Relaxed structures from a DFT study of an ordered monolayer of the carboxylic acid C3H6O2 (R-COOH → RCOO* + H*, R = ethyl, H* on a surface anion) on bare monoclinic ZrO2(-111)

They can include metastable forms, forms that only their symmetry keeps from distorting, and reference structures, such as a clean host or a free molecule. Many lattices were held, and may come from another functional. Learned potentials proposed many of the starting structures, and made any amorphous part.

A slab (6 C, 12 H, 28 O and 12 Zr atoms), relaxed in rev-vdW-DF2 with the first 12 atoms held:
58
Lattice="6.3199 3.705 0 -5.6504 3.705 0 0 0 30" pbc="T T F"
O -3.968 3.232 1
O 5.032 4.147 1.446
O -1.214 4.237 1.537
Zr -2.443 2.347 1.899
O 2.582 4.364 1.927
O 1.8 2.027 2.142
Zr 3.832 2.599 2.155
Zr 0.589 0.353 2.428
Zr 0.657 3.833 2.431
O 0.226 5.848 2.948
O -0.562 2.257 3.149
O -3.377 3.098 3.498
O 3.762 2.953 4.139
O 1.043 3.898 4.528
O 0.255 0.317 4.751
Zr -0.111 5.777 5.07
Zr -0.266 2.304 5.334
O -1.397 4.166 5.259
Zr -3.362 3.561 5.513
O -2.227 1.725 5.573
Zr 2.815 3.856 5.775
O 1.815 1.872 6.123
O 1.647 5.687 6.297
O 4.542 2.951 6.647
O -0.278 2.7 7.398
O -3.016 3.541 7.739
O 2.512 3.816 7.91
Zr 1.475 1.769 8.258
O 0.203 0.176 8.433
Zr 1.964 5.768 8.512
O 0.032 5.163 8.648
Zr 4.528 3.252 8.691
Zr -1.25 3.633 9.001
O -2.383 5.451 9.306
O -2.327 1.59 9.448
O 0.516 2.676 9.859
H -2.304 1.648 10.431
O 1.715 6.093 10.631
H 0.611 2.913 10.838
O 5.285 3.243 10.83
O -1.716 3.563 11.111
C 0.747 6.586 11.327
H 2.119 1.344 12.155
C -1.034 3.807 12.193
O 0.192 3.56 12.305
H 3.326 2.602 12.403
C 0.978 6.679 12.815
C 2.819 1.758 12.892
H -4.264 3.133 12.961
H -0.27 1.331 13.204
H 0.781 5.659 13.194
C -1.822 4.405 13.342
H 4.72 3.864 13.396
C 5.796 4.023 13.548
H 2.24 2.146 13.743
H -2.342 3.56 13.836
H -1.111 4.798 14.084
H -0.322 0.269 14.629

A slab (6 C, 12 H, 28 O and 12 Zr atoms), relaxed in rev-vdW-DF2 with the first 12 atoms held:
58
Lattice="6.3199 3.705 0 -5.6504 3.705 0 0 0 30" pbc="T T F"
O -3.968 3.232 1
O 5.032 4.147 1.446
O -1.214 4.237 1.537
Zr -2.443 2.347 1.899
O 2.582 4.364 1.927
O 1.8 2.027 2.142
Zr 3.832 2.599 2.155
Zr 0.589 0.353 2.428
Zr 0.657 3.833 2.431
O 0.226 5.848 2.948
O -0.562 2.257 3.149
O -3.377 3.098 3.498
O 3.75 2.93 4.139
O 1.04 3.886 4.529
O 0.262 0.32 4.743
Zr -0.108 5.774 5.068
Zr -0.266 2.295 5.344
O -1.387 4.167 5.306
O -2.234 1.728 5.541
Zr -3.361 3.555 5.514
Zr 2.812 3.858 5.771
O 1.813 1.858 6.159
O 1.654 5.689 6.285
O 4.57 3.015 6.618
O -0.304 2.619 7.419
O -3.028 3.504 7.756
O 2.514 3.807 7.898
Zr 1.462 1.725 8.29
O 0.222 0.132 8.529
O 0.013 5.127 8.489
Zr 1.955 5.718 8.527
Zr 4.547 3.252 8.653
Zr -1.269 3.642 8.989
O -2.341 5.465 9.222
O -2.306 1.572 9.478
O 0.477 2.752 9.875
H -2.319 1.593 10.46
O 1.559 5.611 10.642
H 0.653 2.282 10.722
O -0.399 6.734 10.834
O -3.937 4.475 11.052
O -1.826 3.688 11.151
C 0.627 6.173 11.33
C -2.848 4.319 11.653
H 2.667 3.26 12.462
C 0.791 6.101 12.832
H 1.18 2.471 13.025
H 1.871 6.044 13.04
C -2.708 4.884 13.058
H 0.38 5.121 13.136
C 2.264 2.544 13.198
H -0.124 0.798 13.282
H -1.644 4.933 13.32
H 4.696 3.569 13.401
C 5.776 3.536 13.594
H -3.169 4.16 13.755
H 2.418 2.957 14.207
H 0.28 7.128 14.678

A slab (6 C, 12 H, 28 O and 12 Zr atoms), relaxed in rev-vdW-DF2 with the first 12 atoms held:
58
Lattice="6.3199 3.705 0 -5.6504 3.705 0 0 0 30" pbc="T T F"
O -3.968 3.232 1
O 5.032 4.147 1.446
O -1.214 4.237 1.537
Zr -2.443 2.347 1.899
O 2.582 4.364 1.927
O 1.8 2.027 2.142
Zr 3.832 2.599 2.155
Zr 0.589 0.353 2.428
Zr 0.657 3.833 2.431
O 0.226 5.848 2.948
O -0.562 2.257 3.149
O -3.377 3.098 3.498
O 3.769 2.959 4.147
O 1.047 3.919 4.525
O 0.243 0.297 4.764
Zr -0.111 5.772 5.096
Zr -0.272 2.312 5.302
O -1.408 4.167 5.264
Zr -3.378 3.537 5.52
O -2.231 1.721 5.56
Zr 2.818 3.862 5.781
O 1.819 1.871 6.048
O 1.635 5.66 6.376
O 4.564 2.953 6.696
O -0.24 2.725 7.342
O -3.17 3.605 7.697
O 2.417 3.706 7.897
Zr 1.509 1.79 8.164
Zr 2.09 5.67 8.673
O 0.167 0.198 8.836
Zr 4.411 3.235 8.753
O -2.189 1.606 8.949
O 0.086 5.164 8.92
Zr -1.276 3.548 8.977
O -2.427 5.363 9.29
H 0.206 0.44 9.8
O 0.449 2.56 9.876
H 1.016 3.164 10.422
O -3.954 3.164 10.613
O 2.376 4.196 10.646
O 4.485 3.497 10.992
O -1.797 3.473 11.141
C -3.038 3.543 11.42
C 3.365 3.927 11.421
H 0.399 1.488 12.191
H 0.778 7.25 12.747
C -3.437 4.122 12.761
H 1.309 5.185 12.805
C 0.729 0.729 12.918
C 3.214 4.143 12.913
H -2.807 5.016 12.905
H 3.862 5.008 13.149
H 1.163 3.478 13.234
H 3.689 3.29 13.427
C 1.781 4.376 13.379
H -3.096 3.407 13.532
H 0.525 1.108 13.933
H 1.756 4.639 14.448

A slab (3 C, 6 H, 26 O and 12 Zr atoms), relaxed in rev-vdW-DF2 with the first 12 atoms held:
47
Lattice="6.3199 3.705 0 -5.6504 3.705 0 0 0 30" pbc="T T F"
O -3.968 3.232 1
O 5.032 4.147 1.446
O -1.214 4.237 1.537
Zr -2.443 2.347 1.899
O 2.582 4.364 1.927
O 1.8 2.027 2.142
Zr 3.832 2.599 2.155
Zr 0.589 0.353 2.428
Zr 0.657 3.833 2.431
O 0.226 5.848 2.948
O -0.562 2.257 3.149
O -3.377 3.098 3.498
O 3.769 2.969 4.138
O 1.048 3.919 4.523
O 0.244 0.313 4.752
Zr -0.1 5.779 5.057
O -1.398 4.168 5.214
Zr -0.274 2.315 5.345
Zr -3.362 3.577 5.515
O -2.219 1.724 5.623
Zr 2.791 3.861 5.772
O 1.8 1.877 6.086
O 1.654 5.701 6.323
O 4.521 2.904 6.642
O -0.207 2.829 7.391
O -2.993 3.652 7.701
O 2.442 3.767 7.879
Zr 1.514 1.781 8.254
O 0.217 0.189 8.411
Zr 2.073 5.774 8.525
Zr 4.545 3.314 8.603
Zr -1.256 3.621 9.01
O 0.136 5.213 8.974
O -2.233 1.564 9.139
O -2.344 5.488 9.338
O 0.472 2.62 9.935
O -4.046 2.967 10.547
H 0.317 2.122 10.757
O -1.919 3.405 11.144
C -3.13 3.14 11.426
H 0.827 5.855 12.61
H 0.149 0.209 12.795
C -3.515 3.022 12.885
C 1.301 6.692 13.141
H -3.033 2.099 13.256
H -3.022 3.847 13.425
H 1.095 6.585 14.216

A slab (3 C, 6 H, 26 O and 12 Zr atoms), relaxed in rev-vdW-DF2 with the first 12 atoms held:
47
Lattice="6.3199 3.705 0 -5.6504 3.705 0 0 0 30" pbc="T T F"
O -3.968 3.232 1
O 5.032 4.147 1.446
O -1.214 4.237 1.537
Zr -2.443 2.347 1.899
O 2.582 4.364 1.927
O 1.8 2.027 2.142
Zr 3.832 2.599 2.155
Zr 0.589 0.353 2.428
Zr 0.657 3.833 2.431
O 0.226 5.848 2.948
O -0.562 2.257 3.149
O -3.377 3.098 3.498
O 3.769 2.968 4.139
O 1.048 3.918 4.524
O 0.244 0.312 4.753
Zr -0.099 5.778 5.057
O -1.399 4.167 5.216
Zr -0.274 2.314 5.344
Zr -3.362 3.574 5.515
O -2.219 1.724 5.622
Zr 2.79 3.862 5.775
O 1.801 1.876 6.086
O 1.654 5.699 6.325
O 4.522 2.905 6.643
O -0.205 2.826 7.389
O -2.993 3.65 7.703
O 2.443 3.766 7.882
Zr 1.517 1.78 8.253
O 0.221 0.187 8.42
Zr 2.073 5.773 8.535
Zr 4.546 3.313 8.604
Zr -1.254 3.619 9.004
O 0.135 5.21 8.968
O -2.231 1.565 9.137
O -2.343 5.485 9.339
O 0.472 2.617 9.933
O -4.059 2.944 10.574
H 0.319 2.121 10.755
O -1.923 3.397 11.132
C -3.127 3.138 11.436
C -3.522 3.086 12.897
H 2.173 5.892 13.031
H -4.203 3.941 13.065
H -1.695 2.25 13.731
H -1.743 4.023 13.727
C -2.352 3.121 13.873
H -2.715 3.109 14.912

A slab (3 C, 6 H, 26 O and 12 Zr atoms), relaxed in rev-vdW-DF2 with the first 12 atoms held:
47
Lattice="6.3199 3.705 0 -5.6504 3.705 0 0 0 30" pbc="T T F"
O -3.968 3.232 1
O 5.032 4.147 1.446
O -1.214 4.237 1.537
Zr -2.443 2.347 1.899
O 2.582 4.364 1.927
O 1.8 2.027 2.142
Zr 3.832 2.599 2.155
Zr 0.589 0.353 2.428
Zr 0.657 3.833 2.431
O 0.226 5.848 2.948
O -0.562 2.257 3.149
O -3.377 3.098 3.498
O 3.769 2.968 4.138
O 1.048 3.918 4.523
O 0.244 0.314 4.752
Zr -0.1 5.777 5.057
O -1.398 4.167 5.215
Zr -0.274 2.315 5.345
Zr -3.362 3.576 5.515
O -2.219 1.724 5.622
Zr 2.791 3.861 5.773
O 1.801 1.877 6.086
O 1.655 5.7 6.323
O 4.522 2.904 6.642
O -0.206 2.827 7.391
O -2.992 3.65 7.7
O 2.442 3.766 7.88
Zr 1.514 1.78 8.254
O 0.219 0.187 8.416
Zr 2.075 5.772 8.526
Zr 4.546 3.312 8.604
Zr -1.254 3.62 9.01
O 0.137 5.211 8.972
O -2.232 1.563 9.138
O -2.343 5.486 9.338
O 0.475 2.622 9.936
O -4.044 2.958 10.552
H 0.321 2.126 10.758
O -1.917 3.401 11.145
C -3.126 3.131 11.429
H 0.785 5.959 12.614
H 0.213 0.309 12.837
C -3.507 3.004 12.889
H -3.081 2.042 13.232
C 1.312 6.756 13.159
H -2.96 3.783 13.444
H 1.11 6.639 14.233

A slab (24 O and 12 Zr atoms), relaxed in rev-vdW-DF2 with the first 12 atoms held:
36
Lattice="6.3199 3.705 0 -5.6504 3.705 0 0 0 30" pbc="T T F"
O -3.968 3.232 1
O 5.032 4.147 1.446
O -1.214 4.237 1.537
Zr -2.443 2.347 1.899
O 2.582 4.364 1.927
O 1.8 2.027 2.142
Zr 3.832 2.599 2.155
Zr 0.589 0.353 2.428
Zr 0.657 3.833 2.431
O 0.226 5.848 2.948
O -0.562 2.257 3.149
O -3.377 3.098 3.498
O 3.771 2.958 4.151
O 1.045 3.923 4.522
O 0.238 0.3 4.753
Zr -0.113 5.773 5.061
O -1.405 4.175 5.215
Zr -0.277 2.295 5.307
Zr -3.362 3.601 5.536
O -2.234 1.72 5.624
Zr 2.796 3.826 5.784
O 1.774 1.89 6.091
O 1.638 5.678 6.326
O 4.564 2.935 6.7
O -0.263 2.797 7.343
O -3.071 3.642 7.688
O 2.458 3.749 7.896
Zr 1.426 1.837 8.417
Zr 2.027 5.768 8.416
O 0.211 0.163 8.704
Zr 4.5 3.293 8.695
O 0.103 5.234 8.931
Zr -1.199 3.544 8.958
O -2.426 1.658 9.325
O -2.35 5.447 9.418
O 0.334 2.658 9.861
